Relaxed structures: R-3m MgB9N(0001) on P42/mnm NiF2(101)

2 cells of MgB9N(0001) on 2 of NiF2(101), with [1-210] along [10-1]; the film is strained by +1.1% and −2.6% in the plane and +0.5% along its normal. The learned potential PET-MAD placed the film on the substrate, for up to three pairs of terminations. DFT then relaxed up to 6 Å on each side of the interface, with the rest of the substrate held and the rest of the film rigid, and the same atoms of each slab alone.

The interface (108 B, 64 F, 12 Mg, 12 N and 32 Ni atoms), relaxed in r2SCAN+rVV10:
228
Lattice="0 5.5389 0 -9.2369 0 0 0 0 53.76" pbc="T T F"
F -8.3 2.299 7.072
F -3.682 2.299 7.072
F -7.867 5.069 7.074
F -3.249 5.069 7.074
Ni -7.061 3.539 7.849
Ni -2.443 3.539 7.849
Ni -9.104 0.77 7.852
Ni -4.485 0.77 7.852
F -6.015 1.9 8.511
F -1.397 1.9 8.511
F -5.53 4.668 8.51
F -0.912 4.668 8.51
F -8.321 0.633 9.636
F -3.703 0.633 9.636
F -7.844 3.404 9.633
F -3.226 3.404 9.633
Ni -6.904 1.803 10.335
Ni -2.285 1.803 10.335
Ni -4.643 4.572 10.335
Ni -0.024 4.572 10.335
F -6.019 0.203 11.101
F -1.4 0.203 11.101
F -5.528 2.971 11.101
F -0.909 2.971 11.101
F -7.839 1.735 12.098
F -3.22 1.735 12.098
F -8.326 4.505 12.098
F -3.707 4.505 12.098
Ni -6.928 0.132 12.87
Ni -2.309 0.132 12.87
Ni -4.618 2.901 12.87
Ni 0 2.901 12.87
F -5.529 1.298 13.642
F -0.911 1.298 13.642
F -6.017 4.067 13.642
F -1.398 4.067 13.642
F -7.839 0.047 14.647
F -3.22 0.047 14.647
F -8.326 2.817 14.647
F -3.707 2.817 14.647
Ni -4.618 1.213 15.419
Ni 0 1.213 15.419
Ni -6.928 3.983 15.419
Ni -2.309 3.983 15.419
F -6.017 2.379 16.191
F -1.398 2.379 16.191
F -5.529 5.149 16.191
F -0.911 5.149 16.191
F -8.326 1.129 17.197
F -3.707 1.129 17.197
F -7.839 3.898 17.197
F -3.22 3.898 17.197
Ni -6.928 2.295 17.969
Ni -2.309 2.295 17.969
Ni -4.618 5.064 17.969
Ni 0 5.064 17.969
F -6.017 0.691 18.741
F -1.398 0.691 18.741
F -5.529 3.461 18.741
F -0.911 3.461 18.741
F -7.839 2.21 19.747
F -3.22 2.21 19.747
F -8.326 4.98 19.747
F -3.707 4.98 19.747
Ni -6.928 0.607 20.519
Ni -2.309 0.607 20.519
Ni -4.618 3.376 20.519
Ni 0 3.376 20.519
F -5.542 1.775 21.288
F -0.912 1.768 21.3
F -6.016 4.546 21.287
F -1.401 4.543 21.33
F -7.85 0.526 22.32
F -3.24 0.521 22.302
F -8.335 3.271 22.314
F -3.732 3.292 22.323
Ni -4.667 1.673 23.076
Ni -0.044 1.679 23.112
Ni -6.911 4.447 23.066
Ni -2.336 4.469 23.127
F -5.523 0.056 23.876
F -0.95 0.106 23.935
F -6.049 2.841 23.901
F -1.47 2.841 23.87
F -3.687 1.567 24.815
F -7.873 4.378 24.814
F -3.347 4.334 24.94
F -8.392 1.618 24.952
Ni -2.46 2.733 25.7
Ni -7.089 2.842 25.709
Ni -4.534 0.107 25.766
Ni -9.102 5.486 25.766
F -1.121 4.038 26.203
F -6.095 1.24 26.252
F -1.286 1.153 26.512
F -5.706 4.186 26.537
B -1.879 1.388 27.89
B -3.34 2.249 27.858
B -7.919 3.311 27.859
B -6.445 4.132 27.898
B -8.084 4.926 27.946
B -3.527 0.639 27.955
Mg -5.759 1.73 28.032
Mg -1.073 3.763 28.042
B -8.492 0.497 29.165
B -0.79 1.404 29.189
B -8.478 2.286 29.167
B -3.867 3.266 29.176
B -5.404 4.145 29.212
B -3.882 5.055 29.173
N -5.888 1.386 30.002
N -1.271 4.164 29.994
B -7.351 1.384 30.243
B -2.735 4.166 30.239
B -5.208 0.076 30.265
B -5.2 2.696 30.291
B -0.58 2.855 30.286
B -0.589 5.473 30.255
B -3.562 0.083 30.88
B -1.412 1.393 30.892
B -3.559 2.697 30.882
B -8.175 2.853 30.88
B -6.031 4.157 30.899
B -8.183 5.468 30.877
N -2.872 1.39 31.23
N -7.493 4.161 31.23
B -0.265 0.508 31.927
B -7.986 1.389 31.91
B -0.262 2.27 31.932
B -4.88 3.28 31.938
B -3.367 4.161 31.911
B -4.883 5.042 31.931
B -5.407 0.512 33.182
B -6.891 1.388 33.182
B -5.399 2.265 33.185
B -0.788 3.282 33.182
B -2.273 4.158 33.182
B -0.78 5.034 33.185
Mg -2.835 1.387 33.312
Mg -7.453 4.157 33.312
Mg -8.976 1.39 34.503
Mg -4.357 4.16 34.503
B -6.404 0.509 34.63
B -4.918 1.393 34.636
B -6.403 2.263 34.631
B -1.786 3.278 34.63
B -0.3 4.163 34.636
B -1.785 5.032 34.631
B -2.315 0.497 35.896
B -3.83 1.389 35.907
B -2.314 2.275 35.894
B -6.933 3.267 35.896
B -8.449 4.158 35.907
B -6.933 5.045 35.894
N -8.954 1.39 36.585
N -4.335 4.159 36.585
B -8.264 0.086 36.928
B -1.175 1.384 36.932
B -8.26 2.693 36.931
B -3.646 2.856 36.928
B -5.793 4.154 36.932
B -3.642 5.463 36.931
B -6.625 0.083 37.574
B -4.473 1.392 37.572
B -6.622 2.69 37.576
B -2.006 2.853 37.574
B -9.092 4.161 37.572
B -2.003 5.46 37.576
N -5.932 1.387 37.918
N -1.313 4.156 37.918
B -3.332 0.5 38.61
B -1.819 1.39 38.598
B -3.336 2.279 38.608
B -7.951 3.269 38.61
B -6.437 4.16 38.598
B -7.954 5.048 38.608
B -8.486 0.512 39.872
B -0.734 1.388 39.872
B -8.478 2.265 39.874
B -3.867 3.282 39.872
B -5.352 4.158 39.872
B -3.859 5.034 39.874
Mg -5.914 1.387 40.001
Mg -1.295 4.157 40.001
Mg -2.817 1.39 41.193
Mg -7.436 4.16 41.193
B -0.247 0.509 41.32
B -7.997 1.393 41.326
B -0.245 2.263 41.32
B -4.865 3.278 41.32
B -3.378 4.163 41.326
B -4.864 5.032 41.32
B -5.385 0.501 42.58
B -6.899 1.389 42.592
B -5.385 2.271 42.573
B -0.766 3.271 42.58
B -2.281 4.158 42.592
B -0.767 5.041 42.573
N -2.779 1.391 43.281
N -7.397 4.16 43.281
B -2.092 0.082 43.629
B -4.239 1.387 43.628
B -2.086 2.696 43.636
B -6.711 2.852 43.629
B -8.857 4.157 43.628
B -6.705 5.465 43.636
B -0.452 0.082 44.23
B -5.071 2.851 44.23
B -7.529 1.388 44.256
B -0.451 2.7 44.257
B -2.911 4.158 44.256
B -5.069 5.469 44.257
N -8.995 1.389 44.528
N -4.376 4.158 44.528
B -6.381 0.517 45.336
B -4.888 1.39 45.326
B -6.393 2.267 45.337
B -1.763 3.286 45.336
B -0.27 4.16 45.326
B -1.775 5.037 45.337
B -2.332 0.6 46.471
B -3.694 1.411 46.48
B -2.304 2.209 46.508
B -6.95 3.37 46.471
B -8.313 4.181 46.48
B -6.922 4.979 46.508
Mg -9.105 1.054 46.569
Mg -4.486 3.824 46.569

The strained slab of R-3m MgB9N(0001) alone (108 B, 12 Mg and 12 N atoms), relaxed in r2SCAN+rVV10:
132
Lattice="0 5.5389 0 -9.2369 0 0 0 0 32" pbc="T T F"
B -8.13 3.248 6.516
Mg -1.765 4.098 6.618
B -3.382 0.544 6.724
B -1.976 1.336 6.731
Mg -5.559 1.631 6.706
B -3.336 2.185 6.728
B -8.286 4.723 6.946
B -6.772 3.785 7.008
B -8.527 0.477 7.943
B -0.803 1.378 7.901
B -3.943 3.236 7.925
B -3.977 5.006 7.899
B -8.517 2.27 7.959
B -5.489 4.096 7.987
N -5.942 1.349 8.712
N -1.336 4.133 8.671
B -5.274 0.037 9.008
B -7.397 1.349 8.997
B -5.254 2.652 9.041
B -0.637 2.83 8.982
B -2.799 4.128 8.989
B -0.637 5.436 8.976
B -3.624 0.045 9.609
B -1.466 1.365 9.604
B -3.61 2.665 9.627
B -8.238 2.819 9.641
B -8.232 5.436 9.646
B -6.089 4.123 9.674
N -2.926 1.352 9.952
N -7.549 4.126 9.994
B -0.326 0.473 10.662
B -8.049 1.358 10.664
B -0.329 2.243 10.662
B -4.932 3.242 10.687
B -3.421 4.128 10.655
B -4.936 5.01 10.678
B -5.464 0.48 11.928
B -6.949 1.356 11.928
B -5.456 2.232 11.93
B -0.846 3.249 11.928
B -2.33 4.125 11.928
B -0.837 5.002 11.93
Mg -2.892 1.355 12.057
Mg -7.51 4.124 12.057
Mg -9.033 1.357 13.248
Mg -4.414 4.127 13.248
B -6.462 0.476 13.375
B -4.975 1.36 13.382
B -6.461 2.23 13.376
B -1.843 3.245 13.375
B -0.357 4.13 13.382
B -1.842 4.999 13.376
B -2.372 0.465 14.641
B -2.372 2.242 14.64
B -6.99 3.234 14.641
B -6.99 5.012 14.64
B -3.888 1.356 14.653
B -8.506 4.125 14.653
N -9.011 1.357 15.33
N -4.392 4.127 15.33
B -8.321 0.054 15.673
B -1.232 1.352 15.678
B -8.317 2.66 15.676
B -3.703 2.823 15.673
B -5.85 4.121 15.678
B -3.699 5.43 15.676
B -6.682 0.05 16.319
B -4.53 1.359 16.318
B -6.679 2.658 16.321
B -2.064 2.82 16.319
B -9.149 4.129 16.318
B -2.06 5.427 16.321
N -5.989 1.354 16.664
N -1.371 4.123 16.664
B -1.876 1.358 17.343
B -6.494 4.127 17.343
B -3.389 0.467 17.355
B -3.393 2.246 17.353
B -8.008 3.237 17.355
B -8.012 5.016 17.353
B -8.543 0.48 18.618
B -0.791 1.356 18.618
B -8.535 2.232 18.62
B -3.925 3.249 18.618
B -5.409 4.125 18.618
B -3.916 5.002 18.62
Mg -5.971 1.355 18.747
Mg -1.353 4.124 18.747
Mg -2.875 1.357 19.938
Mg -7.493 4.127 19.938
B -0.304 0.476 20.065
B -8.054 1.36 20.072
B -0.303 2.23 20.066
B -4.922 3.245 20.065
B -3.436 4.13 20.072
B -4.921 4.999 20.066
B -5.442 0.469 21.326
B -6.957 1.356 21.338
B -5.442 2.239 21.318
B -0.823 3.238 21.326
B -2.338 4.125 21.338
B -0.824 5.008 21.318
N -2.836 1.358 22.026
N -7.455 4.127 22.026
B -2.15 0.05 22.374
B -4.296 1.354 22.374
B -2.143 2.663 22.381
B -6.768 2.819 22.374
B -8.915 4.124 22.374
B -6.762 5.433 22.381
B -0.509 0.049 22.975
B -7.586 1.355 23.001
B -0.508 2.667 23.002
B -5.128 2.819 22.975
B -2.968 4.125 23.001
B -5.126 5.437 23.002
N -9.052 1.356 23.274
N -4.434 4.126 23.274
B -6.439 0.484 24.081
B -4.945 1.357 24.071
B -6.45 2.235 24.082
B -1.82 3.253 24.081
B -0.327 4.127 24.071
B -1.832 5.004 24.082
B -2.389 0.568 25.216
B -3.752 1.379 25.225
B -7.007 3.337 25.216
B -8.37 4.148 25.225
Mg -9.162 1.022 25.315
B -2.361 2.177 25.254
Mg -4.543 3.791 25.315
B -6.979 4.946 25.254
